Relaxed structures from a DFT study of interstitial H in amorphous In-Ga oxide (In:Ga = 1:2)

They can include metastable forms and reference structures, such as a clean host or a free molecule. Learned potentials proposed many of the starting structures, and made any amorphous part.

A periodic cell (Ga48HIn24O108, charge +1), relaxed in HSE06:
181
Lattice="13.1035 0 0 0 13.1035 0 0 0 13.1035" pbc="T T T"
O 3.33 2.823 0.013
O 3.119 10.022 0.022
O 3.076 12.888 0.049
O 5.419 1.188 0.09
Ga 4.57 6.277 0.157
In 9.309 10.337 0.165
O 0.701 8.289 0.463
O 0.579 11.203 0.847
O 8.571 8.501 0.852
O 6.373 6.532 0.978
O 5.957 9.507 0.984
O 10.81 0.741 1.148
Ga 3.342 1.302 1.076
O 6.008 3.482 1.225
O 3.672 7.802 1.202
O 8.582 2.825 1.257
In 7.75 4.88 1.311
O 9.698 5.952 1.273
In 6.935 1.554 1.499
Ga 11.687 5.322 1.463
Ga 4.199 9.587 1.495
O 11.052 9.964 1.524
Ga 0.392 3.081 1.628
O 11.58 3.429 1.728
H 3.293 4.759 1.683
Ga 6.936 8.135 1.73
O 9.085 11.715 1.664
O 4.059 5.33 1.825
Ga 10.174 2.307 2.01
O 1.71 1.884 2.063
In 10.156 7.961 2.145
O 0.456 4.798 2.29
O 11.995 6.964 2.3
Ga 0.522 7.867 2.284
In 11.035 11.988 2.353
O 4.184 0.985 2.638
O 6.854 12.918 2.56
In 1.287 11.126 2.831
O 3.264 10.216 2.911
Ga 5.446 3.686 3.001
Ga 3.603 6.864 2.959
O 1.79 6.889 3.199
Ga 8.14 11.837 3.221
O 7.706 7.76 3.328
O 0.244 9.376 3.3
O 6.943 4.875 3.436
O 12.7 12.424 3.381
O 4.904 8.181 3.463
Ga 2.783 1.581 3.743
O 3.776 3.336 3.715
O 6.558 2.327 3.765
O 9.681 2.264 3.788
O 2.105 12.704 3.923
Ga 0.606 5.504 4.026
In 5.614 0.39 4.128
O 10.133 8.661 4.127
O 7.544 10.415 4.215
O 9.747 12.299 4.177
O 4.365 5.946 4.489
In 6.293 6.68 4.477
Ga 4.301 9.637 4.497
In 8.134 3.476 4.779
Ga 8.405 8.829 4.82
O 4.942 11.445 4.762
Ga 0.387 0.128 4.864
O 1.313 1.826 4.861
O 12.469 4.122 4.924
In 12.052 8.941 4.877
O 12.84 6.872 4.989
Ga 3.641 4.428 5.198
O 9.746 5.119 5.229
In 10.176 1.013 5.348
O 1.831 4.715 5.292
O 3.99 0.968 5.359
O 7.137 12.84 5.469
O 2.85 9.857 5.676
O 11.617 10.858 5.702
In 3.057 12.042 5.678
Ga 0.746 3.267 5.785
Ga 6.512 11.029 5.779
Ga 9.89 11.309 5.831
O 7.696 7.411 5.896
O 5.698 9.236 5.882
O 12.141 0.953 5.959
Ga 11.34 4.843 6.165
O 1.005 12.198 6.294
O 8.72 2.146 6.412
O 7.308 4.751 6.397
O 8.819 9.957 6.427
O 4.631 3.7 6.529
Ga 8.709 5.972 6.477
Ga 0.349 7.136 6.73
Ga 4.555 1.88 6.849
O 12.803 8.825 6.828
O 9.504 12.736 6.911
Ga 7.708 0.481 7.107
O 2.128 7.446 7.188
O 5.098 6.513 7.277
O 12.564 5.702 7.428
Ga 5.803 8.287 7.444
Ga 2.654 9.249 7.369
In 12.898 10.888 7.375
O 0.479 2.869 7.554
O 10.7 3.863 7.6
O 3.651 12.012 7.628
O 6.045 1.219 7.674
Ga 12.706 1.27 7.737
O 6.737 11.308 7.659
Ga 6.155 4.988 7.807
Ga 3.363 6.332 7.957
O 9.704 6.284 7.954
O 3.224 1.678 8.147
O 2.52 4.735 8.137
Ga 9.57 2.492 8.183
Ga 8.301 10.198 8.254
O 4.217 8.953 8.355
O 1.482 10.133 8.498
O 11.087 1.394 8.558
O 7.183 8.723 8.553
Ga 2.628 0.025 8.724
O 0.713 0.122 8.789
O 8.373 1.159 8.831
In 0.52 4.562 8.867
O 5.615 3.786 9.045
O 11.698 11.325 9.047
In 5.12 11.373 9.029
O 9.783 9.155 9.137
Ga 10.441 4.946 9.179
O 7.106 5.994 9.151
In 3.609 3.342 9.315
In 8.692 7.425 9.389
O 8.742 11.5 9.523
In 10.28 12.907 9.523
In 6.523 1.902 9.667
O 9.14 3.674 9.669
O 3.669 6.618 9.755
O 12 4.148 10.102
Ga 11.023 9.992 10.148
O 3.493 12.27 10.123
O 0.687 6.335 10.165
Ga 1.145 9.806 10.245
Ga 4.148 8.416 10.275
O 6.209 12.859 10.408
O 5.229 9.921 10.548
O 10.274 6.304 10.555
Ga 0.417 0.024 10.671
O 2.119 4.045 10.664
O 12.613 9.039 10.747
O 4.6 2.155 10.793
Ga 2.334 5.927 10.859
O 1.765 1.184 11.014
O 2.408 8.699 10.979
Ga 7.824 12.195 10.972
In 6.55 5.884 11.092
O 11.819 0.35 11.155
O 1.011 11.398 11.243
In 12.175 6.917 11.305
O 7.956 7.618 11.431
O 9.171 0.244 11.459
O 7.106 2.706 11.542
Ga 8.769 3.431 11.484
In 4.437 0.217 11.585
O 5.165 7.536 11.738
Ga 1.919 2.709 11.949
Ga 11.97 3.722 11.899
O 10.802 10.689 11.858
In 6.498 9.156 11.998
O 10.398 2.753 12.135
O 5.109 4.849 12.096
O 7.66 10.827 12.147
O 8.304 5.105 12.26
Ga 10.598 0.879 12.418
Ga 9.39 6.773 12.442
Ga 5.272 3.008 12.462
O 2.721 6.387 12.543
O 12.029 5.345 12.742
O 10.881 7.906 12.657
O 0.304 2.944 12.824
Ga 2.012 11.465 12.834
Ga 2.421 8.228 12.864
In 12.342 9.745 12.995

A periodic cell (Ga48HIn24O108, charge +1), relaxed in r2SCAN:
181
Lattice="13.1035 0 0 0 13.1035 0 0 0 13.1035" pbc="T T T"
O 3.123 9.951 0.012
O 3.227 12.734 0.041
O 5.482 1.118 0.083
O 3.327 2.699 0.129
In 9.31 10.419 0.144
Ga 4.541 6.158 0.287
O 0.701 8.282 0.449
O 0.603 11.237 0.843
O 6.461 6.575 0.856
O 8.558 8.606 0.871
Ga 3.775 1.12 0.965
O 5.944 9.518 1.023
O 10.871 0.812 1.143
O 6.019 3.473 1.135
O 8.601 2.88 1.216
O 9.693 6.027 1.237
O 3.645 7.753 1.228
In 7.765 4.92 1.302
Ga 11.615 5.431 1.447
Ga 4.183 9.531 1.506
O 11.061 10.036 1.509
In 6.987 1.615 1.576
Ga 0.241 3.208 1.609
O 9.092 11.825 1.636
O 11.481 3.544 1.728
Ga 6.943 8.144 1.742
Ga 10.157 2.336 2.012
O 4.268 5.343 1.975
In 10.144 8.05 2.131
O 1.293 1.79 2.176
H 0.725 1.009 2.339
O 0.41 4.885 2.28
O 11.977 7.044 2.311
Ga 0.549 7.873 2.279
In 11.05 12.043 2.348
O 6.833 12.92 2.546
O 4.094 0.89 2.682
Ga 5.246 3.909 2.811
In 1.306 11.118 2.824
O 3.261 10.197 2.919
Ga 3.615 6.772 2.983
Ga 8.144 11.854 3.205
O 1.79 6.911 3.251
O 7.729 7.735 3.333
O 0.238 9.395 3.289
O 12.751 12.611 3.29
O 6.926 4.896 3.389
O 4.919 8.144 3.478
O 6.449 2.388 3.667
O 3.694 3.296 3.724
Ga 2.81 1.581 3.827
O 9.604 2.238 3.766
O 2.084 12.707 3.928
Ga 0.612 5.521 4.037
In 5.635 0.431 4.137
O 10.131 8.719 4.129
O 7.547 10.41 4.179
O 9.767 12.298 4.167
In 6.281 6.65 4.489
Ga 4.317 9.607 4.49
O 4.331 5.939 4.607
In 8.027 3.462 4.748
O 4.958 11.438 4.72
Ga 8.398 8.827 4.815
Ga 0.377 0.126 4.911
O 1.333 1.811 4.931
O 12.451 4.101 4.907
In 12.06 8.923 4.878
O 12.808 6.858 5.018
Ga 3.618 4.385 5.224
O 9.73 5.14 5.196
O 1.807 4.728 5.328
O 3.989 0.947 5.37
In 10.14 1.026 5.359
O 7.177 12.849 5.424
O 11.686 10.901 5.642
In 3.076 12.003 5.636
O 2.846 9.822 5.657
Ga 6.528 11.038 5.736
Ga 0.726 3.274 5.803
Ga 9.938 11.299 5.807
O 7.668 7.434 5.928
O 5.705 9.271 5.902
O 12.121 0.938 5.98
Ga 11.322 4.855 6.137
O 1.04 12.216 6.334
O 8.672 2.143 6.407
O 7.269 4.77 6.38
O 8.854 9.953 6.406
Ga 8.697 5.972 6.457
O 4.61 3.663 6.558
Ga 0.337 7.13 6.761
Ga 4.545 1.85 6.873
O 12.774 8.82 6.858
O 9.521 12.702 6.921
Ga 7.683 0.357 7.151
O 2.121 7.444 7.22
O 5.1 6.513 7.288
O 12.543 5.692 7.442
Ga 5.836 8.267 7.433
Ga 2.679 9.243 7.368
In 12.905 10.887 7.379
O 0.478 2.859 7.574
O 10.68 3.861 7.571
O 6.816 11.406 7.619
O 3.701 11.976 7.573
O 6.04 1.182 7.673
Ga 12.692 1.269 7.76
Ga 6.158 4.996 7.836
O 9.683 6.287 7.942
Ga 3.363 6.314 7.965
O 2.519 4.712 8.149
O 3.215 1.626 8.17
Ga 9.538 2.491 8.151
Ga 8.348 10.216 8.235
O 4.248 8.971 8.359
O 1.514 10.155 8.489
O 11.073 1.419 8.569
O 7.183 8.781 8.555
Ga 2.607 13.044 8.649
O 0.709 0.127 8.82
O 8.382 1.12 8.833
In 0.517 4.553 8.879
In 5.141 11.307 8.983
O 11.705 11.34 9.041
O 5.616 3.772 9.056
O 9.816 9.15 9.085
Ga 10.425 4.948 9.153
O 7.079 6.022 9.174
In 3.599 3.313 9.328
In 8.68 7.442 9.383
In 10.281 12.916 9.535
In 6.539 1.9 9.649
O 9.103 3.678 9.636
O 8.756 11.48 9.553
O 3.693 6.587 9.762
O 11.973 4.148 10.087
Ga 11.026 9.995 10.129
O 3.442 12.172 10.06
O 0.725 6.307 10.172
Ga 1.165 9.781 10.229
Ga 4.166 8.405 10.287
O 6.199 12.853 10.354
O 10.277 6.316 10.543
O 5.227 9.94 10.568
Ga 0.434 0.002 10.703
O 2.122 3.977 10.716
O 12.616 9.03 10.707
O 4.6 2.139 10.818
Ga 2.371 5.869 10.881
O 2.407 8.657 10.964
Ga 7.81 12.213 10.972
In 6.515 5.946 11.142
O 11.831 0.372 11.157
O 1.812 1.088 11.16
In 12.197 6.936 11.287
O 0.995 11.353 11.257
O 7.974 7.663 11.431
In 4.405 0.164 11.471
O 9.168 0.254 11.474
O 7.11 2.684 11.54
Ga 8.759 3.449 11.464
O 5.144 7.559 11.75
O 10.818 10.725 11.828
Ga 11.958 3.753 11.885
Ga 1.934 2.656 12.044
In 6.487 9.171 12.041
O 10.392 2.776 12.113
O 5.054 4.837 12.081
O 8.307 5.118 12.23
O 7.617 10.879 12.176
Ga 10.603 0.911 12.414
Ga 5.322 3.009 12.438
Ga 9.407 6.79 12.403
O 2.716 6.323 12.575
O 10.887 7.946 12.642
O 12.023 5.377 12.735
O 0.277 2.967 12.834
Ga 2.045 11.407 12.816
Ga 2.435 8.165 12.858
In 12.355 9.764 12.975

A periodic cell (Ga48HIn24O108, charge +1), relaxed in HSE06:
181
Lattice="13.1035 0 0 0 13.1035 0 0 0 13.1035" pbc="T T T"
O 3.144 9.95 0.014
O 3.253 12.737 0.022
O 5.503 1.131 0.098
O 3.335 2.682 0.133
In 9.315 10.421 0.135
Ga 4.533 6.153 0.294
O 0.715 8.301 0.458
O 6.474 6.566 0.844
O 0.635 11.23 0.836
O 8.593 8.61 0.867
Ga 3.796 1.112 0.968
O 5.951 9.505 1
O 10.833 0.804 1.138
O 6.027 3.482 1.145
O 8.593 2.885 1.237
O 9.692 6.036 1.246
O 3.652 7.749 1.221
In 7.774 4.922 1.309
Ga 11.61 5.432 1.444
Ga 4.194 9.518 1.512
O 11.077 10.052 1.501
In 6.983 1.635 1.604
Ga 0.232 3.212 1.604
O 9.088 11.785 1.649
O 11.475 3.541 1.719
Ga 6.971 8.141 1.698
Ga 10.152 2.339 2.016
O 4.276 5.352 1.98
In 10.171 8.066 2.118
O 1.268 1.799 2.186
H 0.708 1.019 2.348
O 0.384 4.883 2.284
O 11.981 7.05 2.293
Ga 0.551 7.875 2.28
In 11.037 12.046 2.35
O 6.849 12.944 2.567
O 4.084 0.87 2.688
Ga 5.255 3.924 2.816
In 1.309 11.113 2.817
O 3.266 10.205 2.909
Ga 3.611 6.773 2.984
O 1.789 6.898 3.234
Ga 8.141 11.852 3.212
O 7.697 7.772 3.316
O 0.246 9.394 3.294
O 12.739 12.599 3.286
O 6.935 4.904 3.396
O 4.884 8.151 3.478
O 6.454 2.393 3.682
O 3.709 3.287 3.715
Ga 2.818 1.576 3.837
O 9.609 2.249 3.773
O 2.07 12.687 3.939
Ga 0.61 5.518 4.033
In 5.629 0.429 4.144
O 10.131 8.707 4.113
O 7.557 10.429 4.212
O 9.761 12.309 4.163
In 6.276 6.681 4.457
Ga 4.3 9.612 4.492
O 4.351 5.931 4.597
O 4.943 11.435 4.739
In 8.026 3.472 4.758
Ga 8.401 8.829 4.809
Ga 0.372 0.117 4.904
O 1.337 1.799 4.93
O 12.457 4.103 4.916
In 12.052 8.929 4.865
O 12.817 6.866 4.997
Ga 3.623 4.382 5.207
O 9.73 5.119 5.214
In 10.152 1.033 5.347
O 1.812 4.713 5.305
O 3.988 0.939 5.373
O 7.143 12.85 5.449
O 11.657 10.886 5.65
In 3.059 12 5.649
O 2.841 9.828 5.666
Ga 0.732 3.267 5.794
Ga 6.506 11.033 5.753
Ga 9.916 11.307 5.808
O 7.685 7.411 5.882
O 5.697 9.243 5.885
O 12.122 0.948 5.971
Ga 11.322 4.836 6.144
O 1.013 12.204 6.331
O 8.684 2.148 6.4
O 7.287 4.75 6.425
O 8.864 9.945 6.415
O 4.579 3.651 6.546
Ga 8.696 5.966 6.459
Ga 0.335 7.129 6.737
O 12.777 8.817 6.827
Ga 4.541 1.852 6.876
O 9.507 12.728 6.891
Ga 7.703 0.443 7.114
O 2.115 7.429 7.208
O 5.103 6.506 7.322
O 12.543 5.697 7.427
Ga 5.804 8.277 7.436
Ga 2.658 9.229 7.366
In 12.891 10.87 7.367
O 0.469 2.866 7.564
O 10.687 3.859 7.584
O 6.767 11.326 7.627
O 3.668 11.982 7.583
O 6.038 1.182 7.673
Ga 12.695 1.272 7.753
Ga 6.182 5.014 7.876
Ga 3.358 6.312 7.974
O 9.668 6.28 7.953
O 3.223 1.635 8.182
Ga 9.554 2.492 8.166
O 2.507 4.718 8.176
Ga 8.324 10.194 8.232
O 4.221 8.953 8.352
O 7.188 8.732 8.533
O 1.486 10.13 8.484
O 11.073 1.396 8.561
Ga 2.605 13.065 8.665
O 0.712 0.145 8.825
O 8.375 1.148 8.823
In 0.506 4.564 8.866
O 5.602 3.75 9.029
In 5.126 11.332 8.98
O 11.697 11.32 9.03
O 9.787 9.147 9.124
Ga 10.425 4.954 9.159
O 7.09 5.994 9.235
In 3.598 3.315 9.332
In 8.675 7.429 9.396
O 8.748 11.499 9.51
In 10.293 12.901 9.533
In 6.537 1.906 9.644
O 9.123 3.679 9.645
O 3.669 6.597 9.768
O 11.98 4.152 10.084
Ga 11.03 9.981 10.132
O 3.464 12.209 10.064
O 0.712 6.29 10.192
Ga 1.16 9.782 10.231
Ga 4.156 8.405 10.282
O 6.207 12.861 10.359
O 10.283 6.32 10.546
O 5.228 9.938 10.532
Ga 0.436 0.004 10.707
O 2.147 3.975 10.73
O 12.618 9.027 10.712
O 4.611 2.148 10.827
Ga 2.365 5.862 10.884
Ga 7.819 12.208 10.946
O 2.408 8.673 10.97
O 11.831 0.355 11.161
O 1.796 1.097 11.17
In 6.533 5.971 11.197
In 12.193 6.933 11.29
O 1.017 11.359 11.252
O 7.98 7.669 11.448
In 4.431 0.183 11.475
O 9.184 0.233 11.454
O 7.115 2.696 11.527
Ga 8.762 3.46 11.463
O 5.152 7.575 11.735
O 10.825 10.702 11.833
Ga 11.958 3.756 11.881
In 6.473 9.191 12.013
Ga 1.942 2.657 12.052
O 10.394 2.773 12.106
O 5.073 4.844 12.097
O 7.64 10.864 12.142
O 8.324 5.121 12.244
Ga 10.6 0.912 12.404
Ga 5.337 3.014 12.442
Ga 9.416 6.797 12.414
O 2.725 6.335 12.568
O 10.904 7.937 12.647
O 12.009 5.374 12.732
O 0.283 2.986 12.832
Ga 2.073 11.405 12.808
Ga 2.441 8.172 12.858
In 12.366 9.767 12.982

A periodic cell (Ga48HIn24O108, charge -1), relaxed in r2SCAN:
181
Lattice="13.1035 0 0 0 13.1035 0 0 0 13.1035" pbc="T T T"
O 5.135 1.173 0.03
O 3.248 2.891 0.035
O 3.131 9.942 0.043
O 2.961 12.84 0.073
In 9.323 10.293 0.201
Ga 4.542 6.112 0.329
O 0.73 8.215 0.488
O 6.475 6.519 0.826
O 8.62 8.396 0.823
In 7.098 1.333 0.88
O 0.535 11.117 0.875
Ga 3.347 1.289 1.037
O 5.972 9.476 1.012
O 10.772 0.696 1.141
O 8.622 2.832 1.197
O 6.044 3.313 1.179
O 3.673 7.704 1.229
In 7.755 4.794 1.302
O 9.726 5.941 1.316
Ga 11.678 5.312 1.475
Ga 4.205 9.484 1.523
Ga 0.401 3.089 1.61
O 11.033 9.891 1.582
O 11.58 3.397 1.704
Ga 6.957 8.075 1.702
O 9.048 11.61 1.756
O 1.65 1.836 2.037
Ga 10.16 2.286 2.004
O 4.344 5.296 2.02
O 0.414 4.805 2.299
O 11.992 6.962 2.334
Ga 0.55 7.816 2.316
In 10.108 7.91 2.288
In 11.006 11.954 2.37
O 6.997 0.101 2.6
O 4.1 0.934 2.635
In 1.27 11.083 2.846
Ga 5.296 3.769 2.862
O 3.244 10.142 2.912
Ga 3.641 6.71 3.016
O 1.814 6.849 3.256
O 7.757 7.8 3.319
O 0.25 9.328 3.333
Ga 8.108 11.96 3.287
O 7.024 4.933 3.357
O 12.668 12.376 3.415
O 4.929 8.121 3.477
Ga 2.711 1.6 3.702
O 3.639 3.309 3.719
O 9.649 2.29 3.786
O 2.05 12.685 3.903
Ga 0.61 5.481 4.044
In 5.632 0.596 4.053
O 6.278 2.601 4.082
O 10.122 8.674 4.232
O 7.546 10.48 4.246
O 9.754 12.337 4.233
In 6.309 6.628 4.457
Ga 4.313 9.603 4.483
O 4.947 11.445 4.648
O 4.348 5.932 4.659
In 8.048 3.499 4.761
Ga 0.365 0.093 4.892
O 1.254 1.801 4.862
O 12.434 4.101 4.932
Ga 8.369 8.89 4.863
In 12.063 8.937 4.925
O 12.822 6.848 5.029
Ga 3.621 4.354 5.228
O 9.753 5.202 5.195
O 3.955 0.933 5.338
O 1.799 4.704 5.335
In 10.152 1.06 5.369
O 7.122 12.911 5.422
O 2.836 9.835 5.64
In 3.097 12.028 5.589
O 11.647 10.884 5.73
Ga 6.456 11.108 5.736
Ga 0.716 3.249 5.799
O 7.641 7.466 5.912
O 5.683 9.299 5.9
Ga 9.911 11.322 5.866
O 12.114 0.897 6.01
Ga 11.329 4.9 6.153
O 1.055 12.209 6.338
O 8.684 2.165 6.42
O 7.297 4.816 6.401
Ga 8.709 6.033 6.446
O 8.859 9.958 6.472
O 4.533 3.649 6.627
Ga 4.537 1.823 6.819
Ga 0.369 7.134 6.763
O 12.803 8.824 6.884
O 9.49 12.727 6.983
Ga 7.645 0.438 7.133
O 2.143 7.48 7.194
O 5.14 6.525 7.308
Ga 5.835 8.297 7.427
Ga 2.692 9.296 7.365
In 12.913 10.905 7.418
O 12.55 5.714 7.457
O 3.695 11.912 7.548
O 0.47 2.854 7.576
O 10.67 3.893 7.577
O 6.772 11.416 7.603
O 5.983 1.16 7.714
Ga 12.68 1.266 7.782
Ga 6.229 5.05 7.884
O 9.697 6.34 7.92
Ga 3.387 6.352 7.934
O 3.182 1.611 8.107
O 2.501 4.769 8.086
Ga 9.528 2.527 8.175
O 4.234 8.935 8.349
Ga 8.291 10.246 8.288
O 1.512 10.157 8.518
O 11.058 1.438 8.584
O 7.179 8.77 8.568
Ga 2.591 13.025 8.569
O 0.699 0.1 8.807
O 8.332 1.184 8.819
In 0.527 4.562 8.881
In 5.185 11.438 9.035
O 5.665 3.804 9.058
O 11.667 11.353 9.061
In 3.621 3.349 9.185
Ga 10.433 4.973 9.153
O 7.132 6.038 9.225
O 9.792 9.215 9.169
In 8.721 7.463 9.415
In 10.164 12.884 9.375
O 8.591 11.526 9.591
In 6.498 1.901 9.71
O 9.108 3.704 9.657
O 3.696 6.594 9.742
O 3.427 12.21 10.017
O 11.989 4.154 10.096
O 0.719 6.349 10.155
Ga 11.035 10.027 10.204
Ga 4.166 8.419 10.26
Ga 1.169 9.778 10.261
O 10.292 6.318 10.49
O 5.2 9.975 10.541
O 6.153 12.898 10.46
O 2.104 4.032 10.589
Ga 0.524 0.016 10.713
O 12.621 9.034 10.739
O 4.561 2.233 10.752
Ga 2.368 5.91 10.851
O 1.915 1.162 11.04
O 2.415 8.646 10.983
O 11.992 0.467 11.22
In 6.548 5.961 11.188
Ga 7.792 12.317 11.158
O 9.337 0.243 11.305
In 12.166 6.887 11.27
O 1.044 11.363 11.262
O 7.974 7.666 11.444
In 4.171 0.286 11.48
Ga 8.77 3.443 11.487
O 7.133 2.632 11.627
O 5.146 7.579 11.713
Ga 1.906 2.748 11.92
Ga 11.955 3.721 11.893
O 10.844 10.716 11.921
In 6.466 9.187 11.987
O 10.398 2.752 12.12
O 5.086 4.852 12.113
O 7.715 10.773 12.143
O 8.335 5.125 12.261
Ga 10.675 0.874 12.386
Ga 5.139 3.027 12.495
O 2.73 6.298 12.562
Ga 9.336 6.861 12.575
O 10.899 7.914 12.611
O 12.032 5.345 12.747
O 0.297 2.946 12.795
H 7.642 0.045 12.9
Ga 2.453 8.139 12.872
Ga 1.988 11.368 12.888
In 12.326 9.643 13.04

A periodic cell (Ga48HIn24O108, charge -1), relaxed in HSE06:
181
Lattice="13.1035 0 0 0 13.1035 0 0 0 13.1035" pbc="T T T"
O 5.171 1.172 0.038
O 3.279 2.874 0.04
O 3.148 9.941 0.046
O 2.979 12.848 0.064
In 9.318 10.324 0.195
Ga 4.528 6.103 0.341
O 0.738 8.232 0.489
O 6.485 6.52 0.814
O 8.647 8.424 0.82
In 7.117 1.346 0.908
O 0.564 11.106 0.874
Ga 3.371 1.283 1.043
O 5.965 9.47 0.99
O 10.704 0.687 1.138
O 8.618 2.87 1.235
O 6.057 3.322 1.186
O 3.67 7.697 1.219
In 7.765 4.814 1.317
O 9.722 5.966 1.329
Ga 11.674 5.308 1.465
Ga 4.206 9.468 1.534
Ga 0.413 3.099 1.604
O 11.045 9.924 1.562
O 11.589 3.388 1.694
Ga 6.977 8.087 1.66
O 9.039 11.569 1.792
O 1.663 1.851 2.041
Ga 10.16 2.295 1.999
O 4.352 5.303 2.029
In 10.151 7.942 2.25
O 0.395 4.804 2.308
O 12 6.963 2.311
Ga 0.553 7.816 2.31
In 10.988 11.975 2.368
O 6.987 0.106 2.615
O 4.085 0.899 2.649
In 1.254 11.074 2.849
Ga 5.318 3.781 2.866
O 3.227 10.14 2.904
Ga 3.629 6.709 3.016
O 1.806 6.84 3.245
O 7.71 7.84 3.299
O 0.243 9.32 3.336
Ga 8.091 11.962 3.298
O 7.022 4.952 3.367
O 12.644 12.373 3.418
O 4.88 8.128 3.461
Ga 2.706 1.597 3.701
O 3.668 3.293 3.709
O 9.66 2.305 3.788
O 2.024 12.657 3.925
Ga 0.605 5.474 4.045
In 5.625 0.617 4.059
O 6.307 2.607 4.077
O 10.12 8.666 4.198
O 9.736 12.357 4.242
O 7.551 10.495 4.28
In 6.291 6.673 4.423
Ga 4.274 9.598 4.485
O 4.357 5.932 4.653
O 4.916 11.423 4.669
In 8.058 3.523 4.759
Ga 8.37 8.881 4.843
Ga 0.356 0.081 4.898
O 1.255 1.786 4.867
O 12.443 4.092 4.946
In 12.048 8.932 4.913
O 12.817 6.841 5.019
Ga 3.628 4.349 5.207
O 9.753 5.167 5.214
O 3.953 0.92 5.341
In 10.176 1.072 5.345
O 1.804 4.682 5.31
O 7.079 12.908 5.443
In 3.077 12.027 5.609
O 2.817 9.84 5.657
O 11.613 10.863 5.735
Ga 6.418 11.086 5.738
Ga 0.725 3.238 5.801
O 7.667 7.43 5.857
O 5.665 9.231 5.857
Ga 9.882 11.32 5.855
O 12.109 0.899 6.021
Ga 11.333 4.878 6.16
O 8.711 2.167 6.406
Ga 8.709 6.019 6.447
O 1.02 12.2 6.352
O 7.325 4.784 6.458
O 8.868 9.935 6.465
O 4.493 3.628 6.608
Ga 0.359 7.125 6.747
Ga 4.517 1.818 6.824
O 12.802 8.816 6.852
O 9.464 12.736 6.963
Ga 7.651 0.571 7.059
O 2.13 7.458 7.186
O 5.141 6.507 7.342
Ga 5.787 8.298 7.422
Ga 2.655 9.273 7.368
In 12.891 10.882 7.407
O 12.551 5.708 7.455
O 0.464 2.852 7.577
O 10.693 3.88 7.589
O 6.683 11.266 7.59
O 3.662 11.938 7.565
O 5.979 1.16 7.706
Ga 12.682 1.264 7.8
Ga 6.259 5.066 7.929
Ga 3.381 6.346 7.945
O 9.691 6.324 7.925
O 3.186 1.618 8.129
O 2.492 4.769 8.108
Ga 9.56 2.532 8.202
O 4.198 8.909 8.339
Ga 8.235 10.18 8.257
O 7.178 8.677 8.532
O 1.476 10.133 8.516
O 11.059 1.402 8.608
Ga 2.586 13.045 8.605
O 0.7 0.118 8.842
O 8.322 1.213 8.79
In 0.525 4.563 8.883
O 5.647 3.775 9.017
O 11.628 11.342 9.035
In 5.176 11.469 9.031
In 3.619 3.35 9.192
Ga 10.452 4.977 9.155
O 9.759 9.205 9.196
In 10.068 12.823 9.203
O 7.151 5.994 9.299
In 8.724 7.436 9.429
O 8.513 11.496 9.521
In 6.494 1.913 9.706
O 9.137 3.711 9.662
O 3.675 6.604 9.748
O 3.455 12.235 10.032
O 12.001 4.142 10.099
O 0.707 6.333 10.178
Ga 11.028 10.014 10.199
Ga 4.161 8.423 10.254
Ga 1.163 9.786 10.27
O 10.313 6.325 10.479
O 5.218 9.972 10.494
O 6.171 12.92 10.46
O 2.126 4.035 10.596
O 12.618 9.041 10.741
Ga 0.556 0.041 10.752
O 4.581 2.248 10.761
Ga 2.365 5.906 10.854
O 1.968 1.178 11.033
O 2.419 8.665 10.985
Ga 7.813 12.306 11.101
O 9.414 0.148 11.216
In 6.561 6.002 11.252
In 12.167 6.874 11.287
O 1.065 11.373 11.266
O 12.156 0.619 11.439
In 4.186 0.315 11.488
Ga 8.772 3.477 11.484
O 7.988 7.692 11.462
O 7.14 2.665 11.599
O 5.16 7.608 11.696
Ga 1.933 2.753 11.926
Ga 11.956 3.684 11.894
O 10.839 10.689 11.918
In 6.458 9.226 11.965
O 10.375 2.744 12.119
O 5.101 4.863 12.131
O 7.702 10.816 12.155
O 8.353 5.149 12.275
Ga 10.653 0.862 12.365
Ga 5.167 3.032 12.499
O 2.736 6.309 12.555
Ga 9.346 6.877 12.589
O 10.922 7.899 12.628
O 11.992 5.32 12.737
O 0.341 3.01 12.802
H 7.813 0.158 12.925
Ga 2.458 8.148 12.868
Ga 2.014 11.369 12.893
In 12.334 9.653 13.037
